Relaxed surfaces of Ni3Si (Pm-3m)

Miller indices refer to the conventional cell with roughly a = 3.5 Å. A slab's termination, or an adsorbate's site, needn't be the most stable one. Unless it was free, the lattice is the bulk crystal's, which may come from another functional.

A (111) slab (12 Ni and 4 Si atoms), relaxed in RPBE:
16
Lattice="4.9971 0 0 2.4985 4.3276 0 0 0 20.1001" pbc="T T F"
Ni 1.262 0.729 7.006
Ni 3.735 0.729 7.006
Ni 2.499 2.87 7.006
Si 4.997 2.885 7.036
Si 2.499 1.443 9.001
Ni 4.997 1.436 9.038
Ni 3.742 3.61 9.038
Ni 6.252 3.61 9.038
Si 0 0 11.099
Ni 2.499 0.007 11.062
Ni 1.255 2.16 11.062
Ni 3.742 2.16 11.062
Ni 1.236 0.714 13.094
Ni 3.761 0.714 13.094
Ni 2.499 2.9 13.094
Si 4.997 2.885 13.064

A (111) slab with H added as an adsorbate (1 H, 12 Ni and 4 Si atoms), relaxed in RPBE with the first 8 atoms held:
17
Lattice="4.9971 0 0 2.4985 4.3276 0 0 0 20.1001" pbc="T T F"
Ni 1.262 0.729 5.756
Ni 3.735 0.729 5.756
Ni 2.499 2.87 5.756
Si 4.997 2.885 5.786
Si 2.499 1.443 7.751
Ni 4.997 1.436 7.788
Ni 3.742 3.61 7.788
Ni 6.252 3.61 7.788
Si 0 0 9.842
Ni 2.499 0.011 9.816
Ni 1.259 2.158 9.816
Ni 3.738 2.158 9.816
Si 4.997 2.885 11.767
Ni 1.231 0.711 11.875
Ni 3.766 0.711 11.875
Ni 2.499 2.906 11.875
H 0 0 12.842

A (111) slab with H added as an adsorbate (1 H, 12 Ni and 4 Si atoms), relaxed in RPBE with the first 8 atoms held:
17
Lattice="4.9971 0 0 2.4985 4.3276 0 0 0 20.1001" pbc="T T F"
Ni 1.262 0.729 5.756
Ni 3.735 0.729 5.756
Ni 2.499 2.87 5.756
Si 4.997 2.885 5.786
Si 2.499 1.443 7.751
Ni 4.997 1.436 7.788
Ni 3.742 3.61 7.788
Ni 6.252 3.61 7.788
Ni 2.499 0.008 9.812
Ni 1.256 2.16 9.812
Ni 3.741 2.16 9.812
Si 0 0 9.852
Si 4.997 2.885 11.809
Ni 1.223 0.706 11.896
Ni 3.774 0.706 11.896
Ni 2.499 2.916 11.896
H 2.499 1.443 12.685

A (111) slab with OH added as an adsorbate (1 H, 12 Ni, 1 O and 4 Si atoms), relaxed in RPBE with the first 8 atoms held:
18
Lattice="4.9971 0 0 2.4985 4.3276 0 0 0 20.1001" pbc="T T F"
Ni 1.262 0.729 5.756
Ni 3.735 0.729 5.756
Ni 2.499 2.87 5.756
Si 4.997 2.885 5.786
Si 2.499 1.443 7.751
Ni 4.997 1.436 7.788
Ni 3.742 3.61 7.788
Ni 6.252 3.61 7.788
Ni 2.458 0.023 9.803
Ni 1.249 2.164 9.849
Ni 3.707 2.187 9.803
Si 0 0 9.856
Si 5.031 2.866 11.708
Ni 3.727 0.733 11.768
Ni 1.211 0.721 11.961
Ni 2.48 2.918 11.961
O 3.028 4.022 13.522
H 4.791 0.119 13.998

A (111) slab with OH added as an adsorbate (1 H, 12 Ni, 1 O and 4 Si atoms), relaxed in RPBE with the first 8 atoms held:
18
Lattice="4.9971 0 0 2.4985 4.3276 0 0 0 20.1001" pbc="T T F"
Ni 1.262 0.729 5.756
Ni 3.735 0.729 5.756
Ni 2.499 2.87 5.756
Si 4.997 2.885 5.786
Si 2.499 1.443 7.751
Ni 4.997 1.436 7.788
Ni 3.742 3.61 7.788
Ni 6.252 3.61 7.788
Ni 2.489 0 9.793
Ni 3.741 2.166 9.794
Ni 6.232 2.172 9.818
Si 2.502 4.319 9.826
Ni 1.254 0.697 11.8
Ni 3.781 0.694 11.774
Ni 2.521 2.88 11.807
Si 5.016 2.865 12.244
O 4.99 2.799 13.955
H 5.287 3.609 14.405

A (111) slab with OH added as an adsorbate (1 H, 12 Ni, 1 O and 4 Si atoms), relaxed in RPBE with the first 8 atoms held:
18
Lattice="4.9971 0 0 2.4985 4.3276 0 0 0 20.1001" pbc="T T F"
Ni 1.262 0.729 5.756
Ni 3.735 0.729 5.756
Ni 2.499 2.87 5.756
Si 4.997 2.885 5.786
Si 2.499 1.443 7.751
Ni 4.997 1.436 7.788
Ni 3.742 3.61 7.788
Ni 6.252 3.61 7.788
Si 0 0 9.83
Ni 2.477 0.019 9.82
Ni 3.742 2.135 9.82
Ni 1.277 2.173 9.82
Si 4.997 2.885 11.685
Ni 3.722 0.661 11.891
Ni 1.21 0.774 11.891
Ni 2.563 2.893 11.891
O 0 0 13.33
H 0 0 14.297
